Relaxed structures from a DFT study of CH3CHC adsorbed on Si-terminated TiSi(210) (axes b < c < a)

They can include metastable forms and reference structures, such as a clean host or a free molecule. Learned potentials proposed many of the starting structures, and made any amorphous part.

A slab (C3H4Si32Ti32), relaxed in rev-vdW-DF2 with the first 36 atoms held:
71
Lattice="10.9641 0 0 -4.5495 8.8918 0 0 0 25" pbc="T T F"
Si -0.157 1.901 6
Si 4.657 3.206 6
Si -2.432 6.347 6
Si 2.382 7.652 6
Ti 2.087 3.151 6.142
Ti 6.984 4.295 6.142
Ti -0.188 7.597 6.142
Ti 4.709 8.741 6.142
Ti 1.447 0.019 6.636
Ti 6.344 1.162 6.636
Ti -0.828 4.465 6.636
Ti 4.069 5.608 6.636
Si 3.774 1.107 6.778
Si 8.588 2.413 6.778
Si 1.499 5.553 6.778
Si 6.313 6.859 6.778
Si 8.401 0.67 8.426
Si 2.251 1.975 8.426
Si 6.126 5.116 8.426
Si -0.024 6.421 8.426
Ti -0.319 1.92 8.568
Ti 4.578 3.064 8.568
Ti -2.594 6.366 8.568
Ti 2.303 7.51 8.568
Ti 7.73 3.234 9.062
Ti 1.663 4.377 9.062
Ti 5.455 7.68 9.062
Ti -0.612 8.823 9.062
Si 6.182 1.181 9.204
Si -0.907 4.322 9.204
Si 3.907 5.627 9.204
Si -3.182 8.768 9.204
Si -0.155 0.744 10.852
Si 3.72 3.885 10.852
Si -2.43 5.19 10.852
Si 1.445 8.331 10.852
Ti 8.229 0.696 11.035
Ti 2.172 1.824 11.043
Ti 5.96 5.152 11.023
Ti -0.097 6.264 11.031
Ti 5.32 1.994 11.506
Ti -0.75 3.135 11.507
Ti 3.042 6.443 11.511
Ti -3.036 7.583 11.527
Si 7.621 3.14 11.609
Si 1.515 4.342 11.624
Si 5.341 7.585 11.641
Si -0.761 8.792 11.625
Ti -0.249 0.66 13.346
Ti 1.324 8.372 13.35
Ti 3.571 3.918 13.351
Si 6.138 3.888 13.42
Ti -2.524 5.102 13.406
Si 1.29 2.733 13.527
Si -0.943 7.191 13.474
Si 3.89 8.37 13.533
Ti 2.969 0.868 13.769
Ti 7.859 1.91 13.752
Ti 0.656 5.284 13.76
Ti 5.623 6.36 13.839
Si 5.253 1.841 14.197
Si -0.956 3.204 14.179
Si 2.951 6.285 14.191
Si -3.173 7.782 14.258
C 7.308 6.123 15.038
C 7.955 5.372 15.992
H 7.498 4.409 16.267
H -1.379 6.703 16.502
C -1.918 5.837 16.911
H -1.198 5.032 17.127
H -2.362 6.138 17.877

A slab (C3H4Si32Ti32), relaxed in rev-vdW-DF2 with the first 36 atoms held:
71
Lattice="10.9641 0 0 -4.5495 8.8918 0 0 0 25" pbc="T T F"
Si -0.157 1.901 6
Si 4.657 3.206 6
Si -2.432 6.347 6
Si 2.382 7.652 6
Ti 2.087 3.151 6.142
Ti 6.984 4.295 6.142
Ti -0.188 7.597 6.142
Ti 4.709 8.741 6.142
Ti 1.447 0.019 6.636
Ti 6.344 1.162 6.636
Ti -0.828 4.465 6.636
Ti 4.069 5.608 6.636
Si 3.774 1.107 6.778
Si 8.588 2.413 6.778
Si 1.499 5.553 6.778
Si 6.313 6.859 6.778
Si 8.401 0.67 8.426
Si 2.251 1.975 8.426
Si 6.126 5.116 8.426
Si -0.024 6.421 8.426
Ti -0.319 1.92 8.568
Ti 4.578 3.064 8.568
Ti -2.594 6.366 8.568
Ti 2.303 7.51 8.568
Ti 7.73 3.234 9.062
Ti 1.663 4.377 9.062
Ti 5.455 7.68 9.062
Ti -0.612 8.823 9.062
Si 6.182 1.181 9.204
Si -0.907 4.322 9.204
Si 3.907 5.627 9.204
Si -3.182 8.768 9.204
Si -0.155 0.744 10.852
Si 3.72 3.885 10.852
Si -2.43 5.19 10.852
Si 1.445 8.331 10.852
Ti 8.23 0.702 11.029
Ti 2.173 1.822 11.038
Ti 5.958 5.139 11.039
Ti -0.094 6.265 11.022
Ti 5.314 2.001 11.504
Ti -0.752 3.14 11.507
Ti 3.036 6.439 11.519
Ti -3.023 7.592 11.502
Si 7.617 3.133 11.628
Si 1.515 4.344 11.646
Si 5.346 7.578 11.624
Si -0.748 8.788 11.61
Ti -0.193 0.629 13.348
Ti 3.598 3.863 13.345
Ti -2.494 5.058 13.348
Si -1.007 7.153 13.428
Ti 1.321 8.301 13.418
Si 1.306 2.714 13.538
Si 6.179 3.895 13.524
Si 3.938 8.367 13.475
Ti 2.938 0.816 13.746
Ti 7.872 1.887 13.767
Ti 5.649 6.346 13.764
Ti 0.692 5.298 13.87
Si 5.244 1.804 14.172
Si -0.939 3.172 14.19
Si 3.114 6.213 14.218
Si -3.193 7.633 14.191
C 1.503 6.774 15.074
C 1.439 7.795 15.999
H 2.356 8.315 16.312
H -0.677 7.632 16.43
C 0.238 8.059 16.863
H 4.638 0.244 17.038
H 0.393 7.59 17.852

A slab (C3H4Si32Ti32), relaxed in rev-vdW-DF2 with the first 36 atoms held:
71
Lattice="10.9641 0 0 -4.5495 8.8918 0 0 0 25" pbc="T T F"
Si -0.157 1.901 6
Si 4.657 3.206 6
Si -2.432 6.347 6
Si 2.382 7.652 6
Ti 2.087 3.151 6.142
Ti 6.984 4.295 6.142
Ti -0.188 7.597 6.142
Ti 4.709 8.741 6.142
Ti 1.447 0.019 6.636
Ti 6.344 1.162 6.636
Ti -0.828 4.465 6.636
Ti 4.069 5.608 6.636
Si 3.774 1.107 6.778
Si 8.588 2.413 6.778
Si 1.499 5.553 6.778
Si 6.313 6.859 6.778
Si 8.401 0.67 8.426
Si 2.251 1.975 8.426
Si 6.126 5.116 8.426
Si -0.024 6.421 8.426
Ti -0.319 1.92 8.568
Ti 4.578 3.064 8.568
Ti -2.594 6.366 8.568
Ti 2.303 7.51 8.568
Ti 7.73 3.234 9.062
Ti 1.663 4.377 9.062
Ti 5.455 7.68 9.062
Ti -0.612 8.823 9.062
Si 6.182 1.181 9.204
Si -0.907 4.322 9.204
Si 3.907 5.627 9.204
Si -3.182 8.768 9.204
Si -0.155 0.744 10.852
Si 3.72 3.885 10.852
Si -2.43 5.19 10.852
Si 1.445 8.331 10.852
Ti 8.229 0.69 11.037
Ti 2.171 1.824 11.039
Ti 5.951 5.137 11.022
Ti -0.103 6.271 11.041
Ti 5.319 1.997 11.487
Ti -0.749 3.143 11.509
Ti 3.056 6.445 11.512
Ti -3.021 7.591 11.502
Si 7.627 3.128 11.611
Si 1.519 4.344 11.623
Si 5.359 7.575 11.644
Si -0.76 8.796 11.619
Ti -2.477 5.079 13.348
Ti -0.216 0.646 13.355
Ti 3.593 3.944 13.412
Si 6.205 3.904 13.436
Ti 1.291 8.408 13.352
Si 1.299 2.739 13.537
Si -0.987 7.196 13.523
Si 3.899 8.396 13.482
Ti 0.576 5.258 13.729
Ti 2.926 0.832 13.763
Ti 7.848 1.904 13.769
Ti 5.525 6.32 13.846
Si 5.229 1.851 14.154
Si -0.955 3.172 14.194
Si 2.818 6.362 14.164
Si -3.231 7.632 14.184
C 4.187 5.422 15.125
C 3.869 4.485 16.08
H 2.826 4.305 16.375
H 5.904 3.907 16.545
C 4.893 3.848 16.973
H 4.651 2.799 17.199
H 4.905 4.393 17.936

A slab (C3H4Si32Ti32), relaxed in rev-vdW-DF2 with the first 36 atoms held:
71
Lattice="10.9641 0 0 -4.5495 8.8918 0 0 0 25" pbc="T T F"
Si -0.157 1.901 6
Si 4.657 3.206 6
Si -2.432 6.347 6
Si 2.382 7.652 6
Ti 2.087 3.151 6.142
Ti 6.984 4.295 6.142
Ti -0.188 7.597 6.142
Ti 4.709 8.741 6.142
Ti 1.447 0.019 6.636
Ti 6.344 1.162 6.636
Ti -0.828 4.465 6.636
Ti 4.069 5.608 6.636
Si 3.774 1.107 6.778
Si 8.588 2.413 6.778
Si 1.499 5.553 6.778
Si 6.313 6.859 6.778
Si 8.401 0.67 8.426
Si 2.251 1.975 8.426
Si 6.126 5.116 8.426
Si -0.024 6.421 8.426
Ti -0.319 1.92 8.568
Ti 4.578 3.064 8.568
Ti -2.594 6.366 8.568
Ti 2.303 7.51 8.568
Ti 7.73 3.234 9.062
Ti 1.663 4.377 9.062
Ti 5.455 7.68 9.062
Ti -0.612 8.823 9.062
Si 6.182 1.181 9.204
Si -0.907 4.322 9.204
Si 3.907 5.627 9.204
Si -3.182 8.768 9.204
Si -0.155 0.744 10.852
Si 3.72 3.885 10.852
Si -2.43 5.19 10.852
Si 1.445 8.331 10.852
Ti 8.228 0.697 11.036
Ti 2.171 1.825 11.043
Ti 5.958 5.152 11.022
Ti -0.101 6.266 11.037
Ti 5.322 1.994 11.498
Ti -0.74 3.128 11.5
Ti 3.045 6.448 11.512
Ti -3.028 7.584 11.51
Si 7.625 3.14 11.611
Si 1.517 4.349 11.628
Si 5.347 7.577 11.648
Si -0.758 8.791 11.623
Ti -0.25 0.671 13.339
Ti 3.574 3.916 13.355
Si 6.142 3.888 13.401
Ti -2.544 5.115 13.427
Ti 1.32 8.37 13.353
Si 1.293 2.736 13.53
Si -0.943 7.191 13.496
Si 3.892 8.367 13.526
Ti 2.966 0.867 13.764
Ti 7.865 1.91 13.754
Ti 0.666 5.282 13.774
Ti 5.597 6.356 13.85
Si 5.25 1.842 14.186
Si -0.952 3.209 14.189
Si 2.965 6.278 14.203
Si -3.182 7.774 14.196
C 7.46 6.096 15.045
C 6.609 5.969 16.124
H 6.756 3.825 16.34
H 6.18 6.867 16.6
C 6.42 4.704 16.908
H 5.37 4.56 17.208
H 7.02 4.752 17.835

A slab (C3H4Si32Ti32), relaxed in rev-vdW-DF2 with the first 36 atoms held:
71
Lattice="10.9641 0 0 -4.5495 8.8918 0 0 0 25" pbc="T T F"
Si -0.157 1.901 6
Si 4.657 3.206 6
Si -2.432 6.347 6
Si 2.382 7.652 6
Ti 2.087 3.151 6.142
Ti 6.984 4.295 6.142
Ti -0.188 7.597 6.142
Ti 4.709 8.741 6.142
Ti 1.447 0.019 6.636
Ti 6.344 1.162 6.636
Ti -0.828 4.465 6.636
Ti 4.069 5.608 6.636
Si 3.774 1.107 6.778
Si 8.588 2.413 6.778
Si 1.499 5.553 6.778
Si 6.313 6.859 6.778
Si 8.401 0.67 8.426
Si 2.251 1.975 8.426
Si 6.126 5.116 8.426
Si -0.024 6.421 8.426
Ti -0.319 1.92 8.568
Ti 4.578 3.064 8.568
Ti -2.594 6.366 8.568
Ti 2.303 7.51 8.568
Ti 7.73 3.234 9.062
Ti 1.663 4.377 9.062
Ti 5.455 7.68 9.062
Ti -0.612 8.823 9.062
Si 6.182 1.181 9.204
Si -0.907 4.322 9.204
Si 3.907 5.627 9.204
Si -3.182 8.768 9.204
Si -0.155 0.744 10.852
Si 3.72 3.885 10.852
Si -2.43 5.19 10.852
Si 1.445 8.331 10.852
Ti 8.233 0.705 11.024
Ti 2.174 1.821 11.036
Ti 5.953 5.142 11.033
Ti -0.103 6.27 11.045
Ti 5.319 2.002 11.509
Ti -0.755 3.137 11.519
Ti 3.046 6.438 11.503
Ti -3.015 7.573 11.5
Si 7.621 3.134 11.642
Si 1.515 4.344 11.626
Si 5.348 7.583 11.608
Si -0.758 8.795 11.626
Ti -2.522 5.117 13.338
Ti -0.269 0.667 13.411
Ti 3.593 3.922 13.354
Si 3.871 8.326 13.404
Ti 1.3 8.364 13.359
Si 1.333 2.742 13.493
Si 6.163 3.925 13.518
Si -0.981 7.182 13.53
Ti 2.94 0.835 13.771
Ti 7.862 1.905 13.82
Ti 0.689 5.311 13.769
Ti 5.588 6.357 13.757
Si 5.237 1.835 14.195
Si -0.901 3.324 14.233
Si 2.978 6.283 14.196
Si -3.228 7.656 14.186
C 9.687 1.651 15.024
C 8.826 1.387 16.067
H 8.622 0.332 16.307
H 8.355 3.408 16.697
C 8.315 2.375 17.077
H 7.282 2.145 17.38
H 8.938 2.334 17.99
